Relaxed structures: P6/mmm LaGa2(0001) on F-43m BP(111)B

7 cells of LaGa2(0001) on 12 of BP(111)B, with [1-540] along [1-21]; the film is strained by −2.1% and −2.1% in the plane and +2.3% along its normal. The learned potential PET-MAD placed the film on the substrate, for up to three pairs of terminations. DFT then relaxed up to 6 Å on each side of the interface, with the rest of the substrate held and the rest of the film rigid, and the same atoms of each slab alone.

The interface (108 B, 42 Ga, 21 La and 108 P atoms), relaxed in r2SCAN+rVV10:
279
Lattice="0 11.0887 0 -9.6031 -5.5444 0 0 0 50.4" pbc="T T F"
P -7.991 -0.897 7.043
P -1.589 -0.897 7.043
P -4.79 4.647 7.043
B -9.426 -1.715 8.438
B -6.545 -1.726 8.43
B -3.024 -1.714 8.438
B -8.001 0.757 8.441
B -1.598 0.757 8.441
B -6.225 3.83 8.438
B -3.344 3.818 8.43
B -4.8 6.301 8.441
B -0.142 9.362 8.43
B -8.003 -4.59 8.73
B -4.802 0.954 8.73
B -1.601 6.498 8.73
P -6.377 -3.658 8.925
P -4.787 -0.907 8.906
P -9.578 1.886 8.925
P -6.415 1.893 8.921
P -3.176 1.886 8.925
P -0.013 1.893 8.921
P -7.988 4.637 8.906
P -1.586 4.637 8.906
P -3.214 7.437 8.921
P -7.986 -0.896 9.427
P -1.584 -0.896 9.427
P -4.785 4.649 9.427
B -6.399 -3.664 11.026
B -4.817 -0.924 10.994
B -9.6 1.881 11.026
B -6.417 1.879 11.025
B -3.198 1.881 11.026
B -0.015 1.879 11.025
B -8.018 4.62 10.994
B -1.616 4.62 10.994
B -3.216 7.423 11.025
B -8 -0.914 11.283
B -1.598 -0.914 11.283
B -4.799 4.63 11.283
P -9.586 -5.511 11.729
P -8.005 -2.776 11.737
P -4.81 -2.747 11.688
P -6.385 0.033 11.729
P -3.231 0.026 11.713
P -8.011 2.798 11.688
P -4.804 2.768 11.737
P -1.609 2.798 11.688
P -6.432 5.57 11.713
P -3.184 5.577 11.729
P -0.03 5.57 11.713
P -1.603 8.313 11.737
B -8.003 -2.772 13.686
B -4.802 -2.772 13.686
B -6.402 0 13.686
B -3.201 0 13.686
B 0 0 13.686
B -8.003 2.772 13.686
B -4.802 2.772 13.686
B -1.601 2.772 13.686
B -6.402 5.544 13.686
B -3.201 5.544 13.686
B 0 5.544 13.686
B -1.601 8.316 13.686
P -8.003 -4.62 14.339
P -6.402 -1.848 14.339
P -3.201 -1.848 14.339
P -8.003 0.924 14.339
P -4.802 0.924 14.339
P -1.601 0.924 14.339
P -6.402 3.696 14.339
P -3.201 3.696 14.339
P 0 3.696 14.339
P -4.802 6.468 14.339
P -1.601 6.468 14.339
P 0 9.241 14.339
B -8.003 -4.62 16.3
B -6.402 -1.848 16.3
B -3.201 -1.848 16.3
B -8.003 0.924 16.3
B -4.802 0.924 16.3
B -1.601 0.924 16.3
B -6.402 3.696 16.3
B -3.201 3.696 16.3
B 0 3.696 16.3
B -4.802 6.468 16.3
B -1.601 6.468 16.3
B 0 9.241 16.3
P -6.402 -3.696 16.953
P -8.003 -0.924 16.953
P -4.802 -0.924 16.953
P -1.601 -0.924 16.953
P -6.402 1.848 16.953
P -3.201 1.848 16.953
P 0 1.848 16.953
P -8.003 4.62 16.953
P -4.802 4.62 16.953
P -1.601 4.62 16.953
P -3.201 7.393 16.953
P 0 7.392 16.953
B -6.402 -3.696 18.913
B -8.003 -0.924 18.913
B -4.802 -0.924 18.913
B -1.601 -0.924 18.913
B -6.402 1.848 18.913
B -3.201 1.848 18.913
B 0 1.848 18.913
B -8.003 4.62 18.913
B -4.802 4.62 18.913
B -1.601 4.62 18.913
B -3.201 7.393 18.913
B 0 7.392 18.913
P -8.003 -2.772 19.567
P -4.802 -2.772 19.567
P -6.402 0 19.567
P -3.201 0 19.567
P 0 0 19.567
P -8.003 2.772 19.567
P -4.802 2.772 19.567
P -1.601 2.772 19.567
P -6.402 5.544 19.567
P -3.201 5.544 19.567
P 0 5.544 19.567
P -1.601 8.316 19.567
B -8.003 -2.772 21.527
B -4.802 -2.772 21.527
B -6.402 0 21.527
B -3.201 0 21.527
B 0 0 21.527
B -8.003 2.772 21.527
B -4.802 2.772 21.527
B -1.601 2.772 21.527
B -6.402 5.544 21.527
B -3.201 5.544 21.527
B 0 5.544 21.527
B -1.601 8.316 21.527
P -8.003 -4.62 22.18
P -6.402 -1.848 22.18
P -3.201 -1.848 22.18
P -8.003 0.924 22.18
P -4.802 0.924 22.18
P -1.601 0.924 22.18
P -6.402 3.696 22.18
P -3.201 3.696 22.18
P 0 3.696 22.18
P -4.802 6.468 22.18
P -1.601 6.468 22.18
P 0 9.241 22.18
B -8.003 -4.62 24.14
B -6.402 -1.848 24.14
B -3.201 -1.848 24.14
B -8.003 0.924 24.14
B -4.802 0.924 24.14
B -1.601 0.924 24.14
B -6.402 3.696 24.14
B -3.201 3.696 24.14
B 0 3.696 24.14
B -4.802 6.468 24.14
B -1.601 6.468 24.14
B 0 9.241 24.14
P -6.402 -3.696 24.794
P -8.003 -0.924 24.794
P -4.802 -0.924 24.794
P -1.601 -0.924 24.794
P -6.402 1.848 24.794
P -3.201 1.848 24.794
P 0 1.848 24.794
P -8.003 4.62 24.794
P -4.802 4.62 24.794
P -1.601 4.62 24.794
P -3.201 7.393 24.794
P 0 7.392 24.794
B -6.405 -3.687 26.661
B -9.594 1.846 26.66
B -3.209 1.841 26.661
B -9.593 -3.703 26.779
B -1.601 -0.912 26.779
B -8.014 4.614 26.779
B -4.806 4.61 26.776
B -1.589 4.621 26.775
B -3.208 7.401 26.775
B -8.001 -0.92 26.851
B -4.806 -0.924 26.851
B -6.401 1.845 26.851
P -3.201 5.544 27.348
P -7.967 -2.81 27.447
P -3.188 0.05 27.447
P 0 0 27.42
P -1.625 2.741 27.357
P -8.054 2.76 27.448
P -6.416 5.58 27.357
P -1.563 8.31 27.355
P -6.403 0 27.538
P -4.748 2.751 27.462
P -0.01 5.602 27.46
P -4.847 8.28 27.46
B -2.152 2.422 29.18
B -3.201 5.542 29.233
B -6.43 6.196 29.18
B -1.026 8.014 29.177
B -7.372 -3.226 29.295
B -3.127 0.771 29.296
B -4.064 2.432 29.315
B -8.715 2.452 29.296
B -0.077 6.351 29.312
B -5.463 7.849 29.313
B -0.001 0 29.354
B -6.405 -0.001 29.539
P -2.944 3.857 30.125
P -4.788 6.169 30.119
P -1.868 6.608 30.119
P -1.411 1.007 30.25
P -0.179 9.365 30.248
P -8.025 6.256 30.251
P -6.446 -1.873 30.361
P -4.761 0.898 30.364
P -8.008 0.973 30.363
La -9.113 -3.121 32.438
La -2.374 -0.783 32.436
La -7.772 3.875 32.439
La -6.417 -0.002 32.73
La -3.817 3.063 32.684
La -0.777 6.258 32.691
La -5.069 7.294 32.687
Ga -0.019 -0.003 34.547
Ga -4.546 -1.563 34.696
Ga -8.704 -0.853 34.706
Ga -1.858 1.549 34.677
Ga -6.008 2.394 34.712
Ga -1.415 3.917 34.748
Ga -5.526 4.784 34.747
Ga -3.223 5.536 34.723
Ga -7.356 6.354 34.661
Ga -0.447 8.715 34.663
Ga -2.726 7.909 34.76
Ga -6.862 -2.384 34.931
Ga -4.147 0.799 34.92
Ga -8.258 1.562 34.917
La -9.181 -3.189 37.021
La -2.279 -0.809 37.019
La -7.809 3.971 37.023
La -5.038 7.114 37.047
La -6.42 -0.004 37.066
La -3.677 3.171 37.051
La -0.944 6.338 37.05
Ga -6.881 -2.381 39.285
Ga -4.595 -1.589 39.285
Ga -8.711 -0.797 39.285
Ga -0.022 -0.005 39.285
Ga -4.138 0.787 39.285
Ga -8.253 1.579 39.285
Ga -1.851 1.579 39.285
Ga -5.967 2.371 39.285
Ga -1.394 3.955 39.285
Ga -5.51 4.747 39.285
Ga -3.223 5.539 39.285
Ga -7.339 6.331 39.285
Ga -2.766 7.915 39.285
Ga -0.479 8.707 39.285
La -9.162 -3.175 41.489
La -2.302 -0.799 41.489
La -6.418 -0.007 41.489
La -3.674 3.161 41.489
La -7.79 3.953 41.489
La -0.93 6.329 41.489
La -5.046 7.121 41.489
Ga -6.88 -2.393 43.499
Ga -4.594 -1.6 43.498
Ga -8.709 -0.808 43.498
Ga -4.137 0.775 43.499
Ga -8.252 1.567 43.499
Ga -1.85 1.568 43.498
Ga -5.966 2.36 43.498
Ga -1.393 3.944 43.499
Ga -5.508 4.736 43.499
Ga -3.222 5.528 43.498
Ga -7.338 6.32 43.498
Ga -2.765 7.904 43.499
Ga -0.478 8.697 43.498
Ga -0.021 11.072 43.499

The strained slab of P6/mmm LaGa2(0001) alone (42 Ga and 21 La atoms), relaxed in r2SCAN+rVV10:
63
Lattice="0 11.0887 0 -9.6031 -5.5444 0 0 0 24" pbc="T T F"
La -9.167 -3.167 6.49
La -2.307 -0.791 6.489
La -6.424 0.001 6.489
La -3.68 3.169 6.489
La -7.796 3.961 6.489
La -0.936 6.338 6.489
La -5.051 7.13 6.49
Ga -6.884 -2.376 8.462
Ga -0.024 0 8.463
Ga -4.14 0.792 8.461
Ga -8.255 1.584 8.462
Ga -1.396 3.96 8.461
Ga -5.512 4.752 8.462
Ga -2.768 7.92 8.462
Ga -4.593 -1.584 8.763
Ga -8.71 -0.792 8.763
Ga -1.85 1.584 8.763
Ga -5.965 2.376 8.763
Ga -3.222 5.544 8.763
Ga -7.337 6.337 8.763
Ga -0.478 8.713 8.762
La -9.166 -3.169 10.917
La -2.307 -0.794 10.914
La -6.421 0.001 10.915
La -3.678 3.168 10.915
La -7.795 3.96 10.916
La -0.934 6.335 10.915
La -5.051 7.128 10.914
Ga -6.885 -2.378 13.181
Ga -4.598 -1.585 13.181
Ga -8.714 -0.793 13.181
Ga -0.026 -0.001 13.181
Ga -4.141 0.791 13.181
Ga -8.257 1.583 13.181
Ga -1.855 1.583 13.181
Ga -5.97 2.375 13.181
Ga -1.397 3.959 13.181
Ga -5.513 4.751 13.181
Ga -3.227 5.543 13.181
Ga -7.342 6.335 13.181
Ga -2.769 7.919 13.181
Ga -0.483 8.711 13.181
La -9.165 -3.172 15.385
La -2.306 -0.796 15.385
La -6.421 -0.003 15.385
La -3.678 3.165 15.385
La -7.793 3.957 15.385
La -0.934 6.333 15.385
La -5.05 7.125 15.385
Ga -6.884 -2.389 17.395
Ga -4.597 -1.596 17.394
Ga -8.713 -0.804 17.394
Ga -0.024 -0.013 17.395
Ga -4.14 0.779 17.395
Ga -8.256 1.571 17.395
Ga -1.853 1.572 17.394
Ga -5.969 2.364 17.394
Ga -1.396 3.947 17.395
Ga -5.512 4.739 17.395
Ga -3.225 5.532 17.394
Ga -7.341 6.324 17.394
Ga -2.768 7.908 17.395
Ga -0.482 8.7 17.394

The interface (108 B, 42 Ga, 21 La and 108 P atoms), relaxed in r2SCAN+rVV10:
279
Lattice="0 11.0887 0 -9.6031 -5.5444 0 0 0 48" pbc="T T F"
B -8.05 -2.79 6.727
B -6.401 0.061 6.728
B 0.001 0.061 6.728
B -7.957 2.751 6.727
B -4.849 2.755 6.727
B -1.555 2.751 6.727
B -3.2 5.605 6.728
B -4.756 8.295 6.727
B -1.648 8.299 6.727
P -3.202 -1.766 6.903
P -8.069 0.891 6.907
P -4.736 0.895 6.906
P -1.667 0.891 6.907
P -6.403 3.779 6.903
P -0.001 3.779 6.903
P -7.937 6.44 6.906
P -4.868 6.435 6.907
P -1.535 6.44 6.906
P -6.403 -1.842 6.958
P -3.201 3.703 6.958
P 0 9.247 6.958
B -9.599 -1.839 8.945
B -3.197 -1.839 8.945
B -8.006 0.921 8.947
B -4.79 0.921 8.946
B -1.604 0.921 8.947
B -6.398 3.706 8.945
B -7.991 6.466 8.946
B -4.805 6.466 8.947
B -1.589 6.466 8.946
B -6.399 -1.846 8.999
B -9.6 3.699 8.999
B -3.198 3.699 8.999
P -9.599 -3.695 9.591
P -8.005 -0.919 9.607
P -4.793 -0.92 9.605
P -1.603 -0.919 9.607
P -9.6 1.844 9.607
P -6.398 1.849 9.591
P -3.198 1.844 9.607
P -7.994 4.624 9.605
P -4.804 4.625 9.607
P -1.592 4.624 9.605
P -6.399 7.388 9.607
P -3.197 7.394 9.591
B -6.402 -3.696 11.564
B -8.003 -0.924 11.564
B -4.802 -0.924 11.564
B -1.601 -0.924 11.564
B -6.402 1.848 11.564
B -3.201 1.848 11.564
B 0 1.848 11.564
B -8.003 4.62 11.564
B -4.802 4.62 11.564
B -1.601 4.62 11.564
B -3.201 7.393 11.564
B 0 7.393 11.564
P -8.003 -2.772 12.217
P -4.802 -2.772 12.217
P -6.402 0 12.217
P -3.201 0 12.217
P 0 0 12.217
P -8.003 2.772 12.217
P -4.802 2.772 12.217
P -1.601 2.772 12.217
P -6.402 5.544 12.217
P -3.201 5.544 12.217
P 0 5.544 12.217
P -1.601 8.316 12.217
B -8.003 -2.772 14.177
B -4.802 -2.772 14.177
B -6.402 0 14.177
B -3.201 0 14.177
B 0 0 14.177
B -8.003 2.772 14.177
B -4.802 2.772 14.177
B -1.601 2.772 14.177
B -6.402 5.544 14.177
B -3.201 5.544 14.177
B 0 5.544 14.177
B -1.601 8.316 14.177
P -8.003 -4.62 14.831
P -6.402 -1.848 14.831
P -3.201 -1.848 14.831
P -8.003 0.924 14.831
P -4.802 0.924 14.831
P -1.601 0.924 14.831
P -6.402 3.696 14.831
P -3.201 3.696 14.831
P 0 3.696 14.831
P -4.802 6.468 14.831
P -1.601 6.468 14.831
P 0 9.241 14.831
B -8.003 -4.62 16.791
B -6.402 -1.848 16.791
B -3.201 -1.848 16.791
B -8.003 0.924 16.791
B -4.802 0.924 16.791
B -1.601 0.924 16.791
B -6.402 3.696 16.791
B -3.201 3.696 16.791
B 0 3.696 16.791
B -4.802 6.468 16.791
B -1.601 6.468 16.791
B 0 9.241 16.791
P -6.402 -3.696 17.444
P -8.003 -0.924 17.444
P -4.802 -0.924 17.444
P -1.601 -0.924 17.444
P -6.402 1.848 17.444
P -3.201 1.848 17.444
P 0 1.848 17.444
P -8.003 4.62 17.444
P -4.802 4.62 17.444
P -1.601 4.62 17.444
P -3.201 7.393 17.444
P 0 7.392 17.444
B -6.402 -3.696 19.405
B -8.003 -0.924 19.405
B -4.802 -0.924 19.405
B -1.601 -0.924 19.405
B -6.402 1.848 19.405
B -3.201 1.848 19.405
B 0 1.848 19.405
B -8.003 4.62 19.405
B -4.802 4.62 19.405
B -1.601 4.62 19.405
B -3.201 7.393 19.405
B 0 7.392 19.405
P -8.003 -2.772 20.058
P -4.802 -2.772 20.058
P -6.402 0 20.058
P -3.201 0 20.058
P 0 0 20.058
P -8.003 2.772 20.058
P -4.802 2.772 20.058
P -1.601 2.772 20.058
P -6.402 5.544 20.058
P -3.201 5.544 20.058
P 0 5.544 20.058
P -1.601 8.316 20.058
B -8.003 -2.772 22.018
B -4.802 -2.772 22.018
B -6.402 0 22.018
B -3.201 0 22.018
B 0 0 22.018
B -8.003 2.772 22.018
B -4.802 2.772 22.018
B -1.601 2.772 22.018
B -6.402 5.544 22.018
B -3.201 5.544 22.018
B 0 5.544 22.018
B -1.601 8.316 22.018
P -8.003 -4.62 22.672
P -6.402 -1.848 22.672
P -3.201 -1.848 22.672
P -8.003 0.924 22.672
P -4.802 0.924 22.672
P -1.601 0.924 22.672
P -6.402 3.696 22.672
P -3.201 3.696 22.672
P 0 3.696 22.672
P -4.802 6.468 22.672
P -1.601 6.468 22.672
P 0 9.241 22.672
B -8.004 -4.613 24.636
B -9.598 -1.856 24.63
B -6.397 -1.855 24.628
B -3.212 -1.85 24.627
B -7.976 0.918 24.613
B -6.399 3.704 24.648
B -4.815 6.465 24.646
B -1.616 6.451 24.596
B -0.001 9.264 24.6
B -4.797 0.918 24.661
B -1.605 0.937 24.664
B -3.213 3.687 24.659
P 0 7.395 25.119
P -9.59 -3.692 25.324
P -6.416 -3.689 25.312
P -7.99 -0.934 25.27
P -4.811 -0.937 25.317
P -1.612 -0.926 25.264
P -6.386 1.86 25.306
P -8.007 4.631 25.286
P -4.804 4.624 25.341
P -1.598 4.606 25.265
P -3.204 7.384 25.259
P -3.213 1.847 25.369
B -9.6 1.851 26.97
B -7.955 -0.899 27.228
B -1.597 4.612 27.214
B -3.189 7.339 27.204
B -1.607 10.149 27.209
B -9.597 -3.69 27.309
B -6.414 -3.69 27.288
B -4.818 -0.956 27.291
B -6.398 1.845 27.288
B -4.803 4.637 27.333
B -8.054 4.651 27.254
B -3.2 1.837 27.383
P -9.569 0.047 27.715
P -8.075 2.769 27.782
P -1.569 8.264 27.752
P -0.074 -0.029 27.937
P -3.12 5.543 27.938
P -3.209 -0.101 27.998
P -6.416 0.029 27.972
P -1.551 2.802 28.01
P -6.455 5.564 28
P -4.764 8.242 27.967
P -7.995 -2.707 28.051
P -4.838 2.816 28.107
B -0.022 7.34 28.808
B -8.035 -2.334 30
B -4.903 3.078 30.041
La -5.626 -1.428 30.42
La -2.909 1.602 30.415
La -0.549 4.819 30.411
La -4.611 5.635 30.412
La -8.454 -4.872 30.454
La -7.281 2.138 30.499
La -1.677 8.813 30.574
Ga -8.087 -2.357 32.23
Ga -4.903 3.154 32.31
Ga -8.983 3.941 32.598
Ga -1.202 0.037 32.694
Ga -2.175 6.354 32.655
Ga -3.995 7.947 32.652
Ga -3.504 -0.76 32.809
Ga -7.655 -0.023 32.848
Ga -0.748 2.407 32.838
Ga -2.633 3.973 32.803
Ga -5.349 0.809 32.888
Ga -9.5 1.583 32.883
Ga -6.708 4.746 32.877
Ga -6.281 7.156 32.867
La -8.551 -4.756 34.951
La -5.808 -1.582 34.954
La -3.049 1.605 34.961
La -7.184 2.389 34.952
La -0.336 4.76 34.957
La -4.428 5.565 34.952
La -1.694 8.736 34.999
Ga -8.099 -2.363 37.232
Ga -3.526 -0.779 37.232
Ga -7.641 0.013 37.232
Ga -1.239 0.013 37.232
Ga -5.355 0.805 37.232
Ga -9.47 1.597 37.232
Ga -0.782 2.389 37.232
Ga -4.898 3.182 37.232
Ga -9.013 3.974 37.232
Ga -2.611 3.974 37.232
Ga -6.727 4.766 37.232
Ga -2.154 6.35 37.232
Ga -6.269 7.142 37.232
Ga -3.983 7.934 37.232
La -8.55 -4.741 39.436
La -5.806 -1.573 39.436
La -3.062 1.595 39.436
La -7.178 2.387 39.436
La -0.318 4.764 39.436
La -4.434 5.556 39.436
La -1.69 8.724 39.436
Ga -8.097 -2.374 41.445
Ga -3.525 -0.79 41.446
Ga -7.64 0.002 41.446
Ga -1.238 0.002 41.445
Ga -5.354 0.794 41.445
Ga -9.469 1.586 41.445
Ga -0.781 2.378 41.446
Ga -4.896 3.17 41.446
Ga -9.012 3.962 41.446
Ga -2.61 3.963 41.445
Ga -6.725 4.755 41.445
Ga -2.153 6.338 41.446
Ga -6.268 7.13 41.446
Ga -3.982 7.923 41.445

The interface (108 B, 42 Ga, 21 La and 108 P atoms), relaxed in r2SCAN+rVV10:
279
Lattice="0 11.0887 0 -9.6031 -5.5444 0 0 0 48" pbc="T T F"
B -8.05 -2.79 6.566
B -6.401 0.061 6.567
B 0.001 0.061 6.567
B -7.957 2.751 6.566
B -4.849 2.755 6.566
B -1.555 2.751 6.566
B -3.2 5.605 6.567
B -4.756 8.295 6.566
B -1.648 8.299 6.566
P -3.202 -1.766 6.742
P -8.069 0.891 6.746
P -4.736 0.895 6.745
P -1.667 0.891 6.746
P -6.403 3.779 6.742
P -0.001 3.779 6.742
P -7.937 6.44 6.745
P -4.868 6.435 6.746
P -1.535 6.44 6.745
P -6.403 -1.842 6.797
P -3.201 3.703 6.797
P 0 9.247 6.797
B -9.599 -1.839 8.784
B -6.399 -1.846 8.838
B -3.197 -1.839 8.784
B -8.006 0.921 8.786
B -4.79 0.921 8.785
B -1.604 0.921 8.786
B -9.6 3.699 8.838
B -6.398 3.706 8.784
B -3.198 3.699 8.838
B -7.991 6.466 8.785
B -4.805 6.466 8.786
B -1.589 6.466 8.785
P -9.599 -3.695 9.43
P -8.005 -0.919 9.445
P -4.793 -0.92 9.444
P -1.603 -0.919 9.445
P -9.6 1.844 9.445
P -6.398 1.849 9.43
P -3.198 1.844 9.445
P -7.994 4.624 9.444
P -4.804 4.625 9.445
P -1.592 4.624 9.444
P -6.399 7.388 9.445
P -3.197 7.394 9.43
B -6.402 -3.696 11.403
B -8.003 -0.924 11.403
B -4.802 -0.924 11.403
B -1.601 -0.924 11.403
B -6.402 1.848 11.403
B -3.201 1.848 11.403
B 0 1.848 11.403
B -8.003 4.62 11.403
B -4.802 4.62 11.403
B -1.601 4.62 11.403
B -3.201 7.393 11.403
B 0 7.393 11.403
P -8.003 -2.772 12.056
P -4.802 -2.772 12.056
P -6.402 0 12.056
P -3.201 0 12.056
P 0 0 12.056
P -8.003 2.772 12.056
P -4.802 2.772 12.056
P -1.601 2.772 12.056
P -6.402 5.544 12.056
P -3.201 5.544 12.056
P 0 5.544 12.056
P -1.601 8.316 12.056
B -8.003 -2.772 14.016
B -4.802 -2.772 14.016
B -6.402 0 14.016
B -3.201 0 14.016
B 0 0 14.016
B -8.003 2.772 14.016
B -4.802 2.772 14.016
B -1.601 2.772 14.016
B -6.402 5.544 14.016
B -3.201 5.544 14.016
B 0 5.544 14.016
B -1.601 8.316 14.016
P -8.003 -4.62 14.67
P -6.402 -1.848 14.67
P -3.201 -1.848 14.67
P -8.003 0.924 14.67
P -4.802 0.924 14.67
P -1.601 0.924 14.67
P -6.402 3.696 14.67
P -3.201 3.696 14.67
P 0 3.696 14.67
P -4.802 6.468 14.67
P -1.601 6.468 14.67
P 0 9.241 14.67
B -8.003 -4.62 16.63
B -6.402 -1.848 16.63
B -3.201 -1.848 16.63
B -8.003 0.924 16.63
B -4.802 0.924 16.63
B -1.601 0.924 16.63
B -6.402 3.696 16.63
B -3.201 3.696 16.63
B 0 3.696 16.63
B -4.802 6.468 16.63
B -1.601 6.468 16.63
B 0 9.241 16.63
P -6.402 -3.696 17.283
P -8.003 -0.924 17.283
P -4.802 -0.924 17.283
P -1.601 -0.924 17.283
P -6.402 1.848 17.283
P -3.201 1.848 17.283
P 0 1.848 17.283
P -8.003 4.62 17.283
P -4.802 4.62 17.283
P -1.601 4.62 17.283
P -3.201 7.393 17.283
P 0 7.392 17.283
B -6.402 -3.696 19.244
B -8.003 -0.924 19.244
B -4.802 -0.924 19.244
B -1.601 -0.924 19.244
B -6.402 1.848 19.244
B -3.201 1.848 19.244
B 0 1.848 19.244
B -8.003 4.62 19.244
B -4.802 4.62 19.244
B -1.601 4.62 19.244
B -3.201 7.393 19.244
B 0 7.392 19.244
P -8.003 -2.772 19.897
P -4.802 -2.772 19.897
P -6.402 0 19.897
P -3.201 0 19.897
P 0 0 19.897
P -8.003 2.772 19.897
P -4.802 2.772 19.897
P -1.601 2.772 19.897
P -6.402 5.544 19.897
P -3.201 5.544 19.897
P 0 5.544 19.897
P -1.601 8.316 19.897
B -8.003 -2.772 21.857
B -4.802 -2.772 21.857
B -6.402 0 21.857
B -3.201 0 21.857
B 0 0 21.857
B -8.003 2.772 21.857
B -4.802 2.772 21.857
B -1.601 2.772 21.857
B -6.402 5.544 21.857
B -3.201 5.544 21.857
B 0 5.544 21.857
B -1.601 8.316 21.857
P -8.003 -4.62 22.511
P -6.402 -1.848 22.511
P -3.201 -1.848 22.511
P -8.003 0.924 22.511
P -4.802 0.924 22.511
P -1.601 0.924 22.511
P -6.402 3.696 22.511
P -3.201 3.696 22.511
P 0 3.696 22.511
P -4.802 6.468 22.511
P -1.601 6.468 22.511
P 0 9.241 22.511
B -6.397 -1.852 24.492
B -9.591 -1.845 24.454
B -3.201 -1.841 24.491
B -8.013 0.916 24.473
B -4.808 0.922 24.494
B -1.603 0.937 24.473
B -9.597 3.697 24.47
B -6.404 3.702 24.472
B -3.203 3.685 24.455
B -8.006 6.464 24.471
B -4.79 6.463 24.473
B -1.61 6.478 24.454
P -1.599 4.622 25.038
P -1.586 -0.909 25.106
P -6.424 1.853 25.109
P 0 1.864 25.118
P -8.002 4.621 25.15
P -4.787 4.612 25.121
P -6.396 7.371 25.108
P -0.014 7.386 25.116
P -8.001 -0.93 25.16
P -4.802 -0.925 25.182
P -3.205 1.85 25.161
P -3.198 7.398 25.158
B -1.595 4.625 26.932
B -1.57 -0.88 27.043
B -6.457 1.853 27.048
B -6.379 7.34 27.047
B -9.598 -3.661 27.079
B -8.003 4.621 27.144
B -4.771 4.598 27.083
B -0.034 7.38 27.075
B -8.008 -0.931 27.167
B -4.802 -0.925 27.203
B -3.203 1.855 27.171
B -3.194 7.395 27.163
P -7.957 -2.828 27.742
P -4.872 2.757 27.745
P -1.592 2.853 27.723
P -3.133 5.505 27.72
P -0.065 5.517 27.724
P -1.578 8.385 27.738
P -9.591 -5.479 27.753
P -6.423 0.048 27.792
P -3.148 -0.011 27.79
P -8.069 2.753 27.755
P -6.352 5.496 27.76
P -4.836 8.274 27.791
B -7.748 -3.064 29.632
B -5.171 2.666 29.631
B -1.501 8.681 29.628
Ga -1.687 4.597 29.715
Ga -2.455 -0.35 30.07
Ga -0.031 0.627 30.108
Ga -6.502 0.821 30.07
Ga -8.554 2.434 30.108
Ga -5.839 5.26 30.121
Ga -5.48 7.825 30.071
Ga -9.44 -2.438 30.722
Ga -1.201 6.906 30.717
Ga -3.841 3.807 30.79
Ga -7.064 -1.495 30.907
Ga -4.181 1.297 30.922
Ga -3.192 8.49 30.911
Ga -8.003 4.616 31.032
La -7.494 -4.087 32.64
La -0.724 9.397 32.644
La -8.97 -0.065 32.723
La -1.98 2.221 32.734
La -6.208 2.963 32.65
La -3.493 6.115 32.727
La -4.807 -0.941 32.764
Ga -9.386 -2.523 34.976
Ga -7.099 -1.731 34.976
Ga -2.526 -0.147 34.976
Ga -6.642 0.645 34.976
Ga -0.24 0.645 34.976
Ga -4.356 1.437 34.976
Ga -8.471 2.229 34.976
Ga -3.898 3.813 34.976
Ga -8.014 4.606 34.976
Ga -1.612 4.606 34.976
Ga -5.728 5.398 34.976
Ga -1.155 6.982 34.976
Ga -5.27 7.774 34.976
Ga -2.984 8.566 34.976
La -7.55 -4.108 37.186
La -4.806 -0.94 37.186
La -8.922 -0.147 37.186
La -2.063 2.229 37.186
La -6.178 3.021 37.186
La -3.434 6.189 37.186
La -0.691 9.357 37.186
Ga -7.097 -1.735 39.532
Ga -0.237 0.641 39.532
Ga -4.353 1.433 39.532
Ga -8.469 2.225 39.532
Ga -1.609 4.601 39.532
Ga -5.725 5.393 39.532
Ga -2.981 8.561 39.532
Ga -9.384 -2.526 39.555
Ga -2.524 -0.15 39.555
Ga -6.64 0.642 39.555
Ga -3.896 3.81 39.555
Ga -8.012 4.602 39.555
Ga -1.152 6.978 39.555
Ga -5.268 7.77 39.555
La -7.557 -4.107 41.539
La -4.813 -0.939 41.539
La -8.929 -0.147 41.539
La -2.07 2.229 41.539
La -6.185 3.021 41.539
La -3.442 6.19 41.539
La -0.698 9.358 41.539

The strained slab of P6/mmm LaGa2(0001) alone (42 Ga and 21 La atoms), relaxed in r2SCAN+rVV10:
63
Lattice="0 11.0887 0 -9.6031 -5.5444 0 0 0 24" pbc="T T F"
Ga -9.385 -2.516 6.499
Ga -7.096 -1.726 6.499
Ga -2.526 -0.14 6.499
Ga -6.641 0.652 6.499
Ga -0.237 0.65 6.499
Ga -4.352 1.442 6.499
Ga -8.468 2.234 6.499
Ga -3.897 3.82 6.499
Ga -8.013 4.612 6.499
Ga -1.609 4.61 6.499
Ga -5.724 5.402 6.499
Ga -1.154 6.988 6.499
Ga -5.269 7.78 6.499
Ga -2.981 8.571 6.499
La -7.555 -4.101 8.489
La -4.811 -0.933 8.489
La -8.927 -0.141 8.489
La -2.067 2.235 8.489
La -6.183 3.027 8.489
La -3.439 6.196 8.489
La -0.695 9.364 8.489
Ga -9.385 -2.517 10.838
Ga -7.099 -1.725 10.838
Ga -2.526 -0.141 10.838
Ga -6.641 0.651 10.838
Ga -0.239 0.651 10.838
Ga -4.355 1.443 10.838
Ga -8.471 2.236 10.838
Ga -3.898 3.82 10.838
Ga -8.013 4.612 10.838
Ga -1.611 4.612 10.838
Ga -5.727 5.404 10.838
Ga -1.154 6.988 10.838
Ga -5.27 7.78 10.838
Ga -2.983 8.572 10.838
La -7.55 -4.101 13.048
La -4.806 -0.933 13.048
La -8.921 -0.141 13.048
La -2.062 2.235 13.048
La -6.178 3.027 13.048
La -3.434 6.195 13.048
La -0.69 9.363 13.048
Ga -9.383 -2.52 15.417
Ga -7.096 -1.729 15.394
Ga -2.524 -0.144 15.417
Ga -6.639 0.648 15.417
Ga -0.237 0.647 15.394
Ga -4.352 1.439 15.394
Ga -8.468 2.231 15.394
Ga -3.896 3.816 15.417
Ga -8.011 4.608 15.417
Ga -1.609 4.607 15.394
Ga -5.724 5.399 15.394
Ga -1.152 6.984 15.417
Ga -5.267 7.776 15.417
Ga -2.98 8.568 15.394
La -7.557 -4.101 17.401
La -4.813 -0.933 17.401
La -8.929 -0.141 17.401
La -2.069 2.236 17.401
La -6.185 3.028 17.401
La -3.441 6.196 17.401
La -0.697 9.364 17.401
